Relaxed surfaces of InPdAu6 (I4/mmm)

Miller indices refer to the conventional cell with roughly a = 4.1 Å, c = 17.1 Å. A slab's termination, or an adsorbate's site, needn't be the most stable one. Unless it was free, the lattice is the bulk crystal's, which may come from another functional.

A (114) slab (24 Au, 4 In and 4 Pd atoms), relaxed in r2SCAN:
32
Lattice="5.7417 0 0 2.8708 10.2564 0 0 0 21.5438" pbc="T T F"
In 5.742 5.52 7.095
Au 2.871 0.377 7.161
Au 5.742 0.378 7.216
Au 1.433 2.95 7.186
Au 4.309 2.95 7.186
Au 4.296 8.081 7.197
Au 7.187 8.081 7.197
Pd 2.871 5.458 7.361
Au 1.424 1.302 9.585
Au 4.318 1.302 9.585
In 2.871 3.847 9.576
Au 4.329 6.393 9.591
Au 7.154 6.393 9.591
Au 2.871 8.93 9.59
Au 5.742 9.025 9.607
Pd 5.742 3.833 9.664
Pd 2.871 2.215 11.88
Au 5.742 7.28 11.937
In 5.742 2.202 11.968
Au 1.447 4.747 11.959
Au 4.295 4.747 11.959
Au 2.871 7.375 11.953
Au 4.329 9.912 11.953
Au 7.154 9.912 11.953
Pd 5.742 0.591 14.183
Au 2.871 5.671 14.328
Au 4.296 8.224 14.347
Au 7.187 8.224 14.347
In 2.871 0.528 14.449
Au 1.438 3.099 14.357
Au 4.304 3.099 14.357
Au 5.742 5.672 14.383

A (114) slab with H added as an adsorbate (48 Au, 1 H, 8 In and 8 Pd atoms), relaxed in r2SCAN with the first 32 atoms held:
65
Lattice="2.8708 10.2564 0 -11.4833 0 0 0 0 21.5438" pbc="T T F"
In -5.742 5.52 5.845
In 0 5.52 5.845
Au -8.612 0.377 5.911
Au -2.871 0.377 5.911
Au -10.05 2.95 5.936
Au -7.175 2.95 5.936
Au -4.309 2.95 5.936
Au -1.433 2.95 5.936
Au -7.187 8.081 5.947
Au -4.296 8.081 5.947
Au -1.445 8.081 5.947
Au 1.445 8.081 5.947
Au -5.742 0.378 5.966
Au 0 0.378 5.966
Pd -8.612 5.458 6.111
Pd -2.871 5.458 6.111
Au -10.059 1.302 8.335
Au -7.166 1.302 8.335
Au -4.318 1.302 8.335
Au -1.424 1.302 8.335
In -8.612 3.847 8.326
In -2.871 3.847 8.326
Au -7.154 6.393 8.341
Au -4.329 6.393 8.341
Au -1.412 6.393 8.341
Au 1.412 6.393 8.341
Au -8.612 8.93 8.34
Au -2.871 8.93 8.34
Pd -5.742 3.833 8.414
Pd 0 3.833 8.414
Au -5.742 9.025 8.357
Au 0 9.025 8.357
Pd -8.603 2.203 10.629
Pd -2.863 2.22 10.627
In -5.735 2.185 10.735
In 0.009 2.199 10.722
Au -10.026 4.735 10.699
Au -7.183 4.74 10.698
Au -4.296 4.737 10.699
Au -1.438 4.743 10.702
Au -5.718 7.285 10.696
Au -0.008 7.288 10.693
Au -8.607 7.361 10.69
Au -2.862 7.391 10.715
Au -7.147 9.906 10.7
Au -4.314 9.917 10.699
Au -1.404 9.923 10.706
Au 1.426 9.913 10.699
Pd 0.019 0.589 12.939
Pd -5.733 0.552 13.021
Au -2.866 5.633 13.044
Au -10.042 3.11 13.12
Au -7.159 3.088 13.108
Au -4.304 3.073 13.111
Au -1.421 3.099 13.118
Au -8.6 5.649 13.068
Au -5.732 5.656 13.126
Au 0.01 5.668 13.125
Au -7.191 8.209 13.083
Au 1.472 8.217 13.084
In -2.827 0.547 13.183
In -8.625 0.552 13.175
Au -4.367 8.197 13.156
Au -1.359 8.191 13.161
H -2.86 9.098 13.757

A (114) slab with H added as an adsorbate (48 Au, 1 H, 8 In and 8 Pd atoms), relaxed in r2SCAN with the first 32 atoms held:
65
Lattice="2.8708 10.2564 0 -11.4833 0 0 0 0 21.5438" pbc="T T F"
In -5.742 5.52 5.845
In 0 5.52 5.845
Au -8.612 0.377 5.911
Au -2.871 0.377 5.911
Au -10.05 2.95 5.936
Au -7.175 2.95 5.936
Au -4.309 2.95 5.936
Au -1.433 2.95 5.936
Au -7.187 8.081 5.947
Au -4.296 8.081 5.947
Au -1.445 8.081 5.947
Au 1.445 8.081 5.947
Au -5.742 0.378 5.966
Au 0 0.378 5.966
Pd -8.612 5.458 6.111
Pd -2.871 5.458 6.111
Au -10.059 1.302 8.335
Au -7.166 1.302 8.335
Au -4.318 1.302 8.335
Au -1.424 1.302 8.335
In -8.612 3.847 8.326
In -2.871 3.847 8.326
Au -7.154 6.393 8.341
Au -4.329 6.393 8.341
Au -1.412 6.393 8.341
Au 1.412 6.393 8.341
Au -8.612 8.93 8.34
Au -2.871 8.93 8.34
Pd -5.742 3.833 8.414
Pd 0 3.833 8.414
Au -5.742 9.025 8.357
Au 0 9.025 8.357
Pd -8.614 2.225 10.631
Pd -2.848 2.219 10.634
In -5.733 2.198 10.711
In 0.009 2.202 10.699
Au -10.036 4.729 10.733
Au -4.285 4.747 10.698
Au -1.43 4.731 10.73
Au -7.184 4.752 10.701
Au -5.732 7.284 10.684
Au 0.012 7.285 10.673
Au -8.604 7.376 10.701
Au -2.858 7.371 10.701
Au -7.153 9.928 10.723
Au -4.323 9.912 10.693
Au -1.399 9.91 10.692
Au 1.441 9.926 10.719
Pd -5.729 0.586 12.931
Pd 0.015 0.663 12.988
Au -7.145 3.107 13.103
Au -4.31 3.107 13.103
Au -8.602 5.675 13.076
Au -5.73 5.672 13.127
Au -2.852 5.662 13.073
Au 0.018 5.72 13.126
Au -7.174 8.225 13.088
Au -4.278 8.209 13.092
Au -1.436 8.228 13.092
Au 1.469 8.253 13.094
In -8.563 0.509 13.18
In -2.89 0.519 13.176
Au -9.958 3.116 13.174
Au -1.488 3.123 13.177
H 0.014 2.219 13.913

A (114) slab with O added as an adsorbate (48 Au, 8 In, 1 O and 8 Pd atoms), relaxed in r2SCAN with the first 32 atoms held:
65
Lattice="2.8708 10.2564 0 -11.4833 0 0 0 0 21.5438" pbc="T T F"
In -5.742 5.52 5.845
In 0 5.52 5.845
Au -8.612 0.377 5.911
Au -2.871 0.377 5.911
Au -10.05 2.95 5.936
Au -7.175 2.95 5.936
Au -4.309 2.95 5.936
Au -1.433 2.95 5.936
Au -7.187 8.081 5.947
Au -4.296 8.081 5.947
Au -1.445 8.081 5.947
Au 1.445 8.081 5.947
Au -5.742 0.378 5.966
Au 0 0.378 5.966
Pd -8.612 5.458 6.111
Pd -2.871 5.458 6.111
Au -10.059 1.302 8.335
Au -7.166 1.302 8.335
Au -4.318 1.302 8.335
Au -1.424 1.302 8.335
In -8.612 3.847 8.326
In -2.871 3.847 8.326
Au -7.154 6.393 8.341
Au -4.329 6.393 8.341
Au -1.412 6.393 8.341
Au 1.412 6.393 8.341
Au -8.612 8.93 8.34
Au -2.871 8.93 8.34
Pd -5.742 3.833 8.414
Pd 0 3.833 8.414
Au -5.742 9.025 8.357
Au 0 9.025 8.357
Pd -8.599 2.213 10.637
Pd -2.861 2.218 10.624
In -5.731 2.203 10.705
In 0.031 2.195 10.743
Au -10.047 4.719 10.738
Au -7.196 4.756 10.698
Au -4.297 4.753 10.701
Au -1.445 4.76 10.689
Au -5.735 7.301 10.676
Au 0.008 7.294 10.666
Au -8.609 7.391 10.681
Au -2.869 7.389 10.71
Au -4.337 9.92 10.713
Au -1.421 9.908 10.683
Au 1.42 9.92 10.702
Au -7.132 9.963 10.795
Pd -5.683 0.605 12.929
Pd -0.19 0.587 12.964
Au -7.171 8.186 13.049
Au -7.167 3.093 13.061
Au -4.3 3.121 13.115
Au -1.482 3.174 13.064
Au -8.595 5.709 13.073
Au -5.739 5.651 13.134
Au -2.882 5.695 13.078
Au -0.021 5.746 13.129
Au -4.285 8.188 13.133
Au -1.433 8.232 13.103
Au 1.451 8.216 13.092
In -2.909 0.527 13.173
Au -10.083 3.331 13.235
In -8.35 0.431 13.421
O -10.044 1.36 14.099

A (114) slab with O added as an adsorbate (48 Au, 8 In, 1 O and 8 Pd atoms), relaxed in r2SCAN with the first 32 atoms held:
65
Lattice="2.8708 10.2564 0 -11.4833 0 0 0 0 21.5438" pbc="T T F"
In -5.742 5.52 5.845
In 0 5.52 5.845
Au -8.612 0.377 5.911
Au -2.871 0.377 5.911
Au -10.05 2.95 5.936
Au -7.175 2.95 5.936
Au -4.309 2.95 5.936
Au -1.433 2.95 5.936
Au -7.187 8.081 5.947
Au -4.296 8.081 5.947
Au -1.445 8.081 5.947
Au 1.445 8.081 5.947
Au -5.742 0.378 5.966
Au 0 0.378 5.966
Pd -8.612 5.458 6.111
Pd -2.871 5.458 6.111
Au -10.059 1.302 8.335
Au -7.166 1.302 8.335
Au -4.318 1.302 8.335
Au -1.424 1.302 8.335
In -8.612 3.847 8.326
In -2.871 3.847 8.326
Au -7.154 6.393 8.341
Au -4.329 6.393 8.341
Au -1.412 6.393 8.341
Au 1.412 6.393 8.341
Au -8.612 8.93 8.34
Au -2.871 8.93 8.34
Pd -5.742 3.833 8.414
Pd 0 3.833 8.414
Au -5.742 9.025 8.357
Au 0 9.025 8.357
Pd -8.6 2.212 10.629
Pd -2.865 2.228 10.628
In -5.733 2.223 10.7
In 0.006 2.205 10.7
Au -10.033 4.746 10.693
Au -1.435 4.746 10.694
Au -7.19 4.772 10.696
Au -4.29 4.765 10.697
Au -5.734 7.334 10.715
Au 0.005 7.274 10.664
Au -8.589 7.413 10.732
Au -2.885 7.403 10.732
Au -1.411 9.913 10.69
Au 1.418 9.913 10.687
Au -7.129 9.917 10.767
Au -4.332 9.916 10.776
Pd -5.67 0.661 12.905
Pd -0.053 0.656 12.906
Au -4.271 3.126 13.119
Au -1.443 3.128 13.124
Au -10.083 3.17 13.147
Au -7.124 3.176 13.147
Au -8.635 5.664 13.068
Au -5.73 5.664 13.078
Au -2.831 5.653 13.064
Au 0.008 5.663 13.142
Au -1.373 8.228 13.094
Au 1.378 8.229 13.096
In -2.861 0.552 13.194
In -8.599 0.821 13.166
Au -4.109 8.128 13.206
Au -7.371 8.158 13.197
O -5.729 9.245 14.085

A (114) slab with O added as an adsorbate (48 Au, 8 In, 1 O and 8 Pd atoms), relaxed in r2SCAN with the first 32 atoms held:
65
Lattice="2.8708 10.2564 0 -11.4833 0 0 0 0 21.5438" pbc="T T F"
In -5.742 5.52 5.845
In 0 5.52 5.845
Au -8.612 0.377 5.911
Au -2.871 0.377 5.911
Au -10.05 2.95 5.936
Au -7.175 2.95 5.936
Au -4.309 2.95 5.936
Au -1.433 2.95 5.936
Au -7.187 8.081 5.947
Au -4.296 8.081 5.947
Au -1.445 8.081 5.947
Au 1.445 8.081 5.947
Au -5.742 0.378 5.966
Au 0 0.378 5.966
Pd -8.612 5.458 6.111
Pd -2.871 5.458 6.111
Au -10.059 1.302 8.335
Au -7.166 1.302 8.335
Au -4.318 1.302 8.335
Au -1.424 1.302 8.335
In -8.612 3.847 8.326
In -2.871 3.847 8.326
Au -7.154 6.393 8.341
Au -4.329 6.393 8.341
Au -1.412 6.393 8.341
Au 1.412 6.393 8.341
Au -8.612 8.93 8.34
Au -2.871 8.93 8.34
Pd -5.742 3.833 8.414
Pd 0 3.833 8.414
Au -5.742 9.025 8.357
Au 0 9.025 8.357
Pd -2.87 2.226 10.62
Pd -8.625 2.196 10.655
In -5.733 2.196 10.704
In 0.004 2.178 10.718
Au -7.172 4.735 10.696
Au -10.022 4.752 10.677
Au -4.288 4.757 10.699
Au -1.434 4.755 10.694
Au -5.747 7.312 10.709
Au 0.027 7.288 10.674
Au -8.577 7.407 10.735
Au -2.857 7.368 10.685
Au -1.405 9.903 10.68
Au 1.428 9.918 10.699
Au -7.147 9.911 10.761
Au -4.351 9.917 10.757
Pd -5.609 0.595 12.937
Pd -0.101 0.623 12.988
Au -10.034 3.135 13.056
Au -7.142 3.137 13.14
Au -4.28 3.123 13.108
Au -1.427 3.137 13.086
Au -8.598 5.635 13.056
Au -5.702 5.643 13.131
Au -2.851 5.662 13.085
Au 0.005 5.662 13.128
Au -4.232 8.194 13.07
Au -1.41 8.218 13.092
Au 1.411 8.184 13.092
In -2.84 0.548 13.193
Au -7.212 8.023 13.288
In -8.273 0.63 13.388
O -7.1 10.022 14.103

A (114) slab (48 Au, 8 In and 8 Pd atoms), relaxed in r2SCAN with the first 32 atoms held:
64
Lattice="2.8708 10.2564 0 -11.4833 0 0 0 0 21.5438" pbc="T T F"
In -5.742 5.52 5.845
In 0 5.52 5.845
Au -8.612 0.377 5.911
Au -2.871 0.377 5.911
Au -10.05 2.95 5.936
Au -7.175 2.95 5.936
Au -4.309 2.95 5.936
Au -1.433 2.95 5.936
Au -7.187 8.081 5.947
Au -4.296 8.081 5.947
Au -1.445 8.081 5.947
Au 1.445 8.081 5.947
Au -5.742 0.378 5.966
Au 0 0.378 5.966
Pd -8.612 5.458 6.111
Pd -2.871 5.458 6.111
Au -10.059 1.302 8.335
Au -7.166 1.302 8.335
Au -4.318 1.302 8.335
Au -1.424 1.302 8.335
In -8.612 3.847 8.326
In -2.871 3.847 8.326
Au -7.154 6.393 8.341
Au -4.329 6.393 8.341
Au -1.412 6.393 8.341
Au 1.412 6.393 8.341
Au -8.612 8.93 8.34
Au -2.871 8.93 8.34
Pd -5.742 3.833 8.414
Pd 0 3.833 8.414
Au -5.742 9.025 8.357
Au 0 9.025 8.357
Pd -8.61 2.229 10.623
Pd -2.868 2.224 10.625
In -5.741 2.208 10.72
In 0 2.21 10.722
Au -10.037 4.75 10.702
Au -4.294 4.75 10.705
Au -7.188 4.755 10.709
Au -1.448 4.756 10.704
Au -5.737 7.293 10.685
Au 0.006 7.288 10.685
Au -8.606 7.381 10.702
Au -2.867 7.38 10.702
Au -7.146 9.928 10.708
Au -4.321 9.921 10.699
Au -1.406 9.919 10.707
Au 1.423 9.918 10.702
Pd -5.74 0.611 12.937
Pd 0.012 0.603 12.943
Au -10.055 3.113 13.119
Au -7.191 3.108 13.115
Au -4.31 3.113 13.108
Au -1.443 3.115 13.105
Au -8.612 5.681 13.078
Au -5.743 5.677 13.129
Au -2.874 5.687 13.079
Au -0.004 5.674 13.131
Au -7.185 8.236 13.094
Au -4.295 8.243 13.093
Au -1.439 8.231 13.093
Au 1.447 8.227 13.097
In -8.612 0.547 13.21
In -2.859 0.542 13.19
